Relaxed point defects in Lu2NiSi6 (C2/m)

Each is one defect in a periodic cell, named by the atoms that it adds and removes. Nearby atoms may have rearranged, and its site needn't be the most stable one. Unless it was free, the lattice is the bulk crystal's, which may come from another functional.

One interstitial H atom (HLu4Ni2Si12), relaxed in r2SCAN with the lattice free:
19
Lattice="-3.7891 -3.8361 0.0007 -0.0021 7.6742 -0.0009 9.4629 15.3471 -10.284" pbc="T T T"
Si 6.68 19.116 -9.588
Si 6.633 15.282 -9.505
Lu 4.761 13.378 -8.586
Lu 4.762 17.229 -8.582
Ni 6.659 11.465 -7.335
Si 2.874 9.711 -6.305
Si 4.601 11.466 -6.304
Si 2.87 13.227 -6.304
Si 4.93 15.308 -6.308
Si 0.82 3.801 -3.937
Si 2.875 5.874 -3.941
Si 1.142 7.637 -3.937
Si 2.873 9.393 -3.94
Ni -0.913 7.623 -2.899
Lu 0.945 1.896 -1.658
Lu 1.013 5.735 -1.659
Si -0.909 3.907 -0.725
Si -0.921 -0.096 -0.649
H -0.925 1.654 -0.537
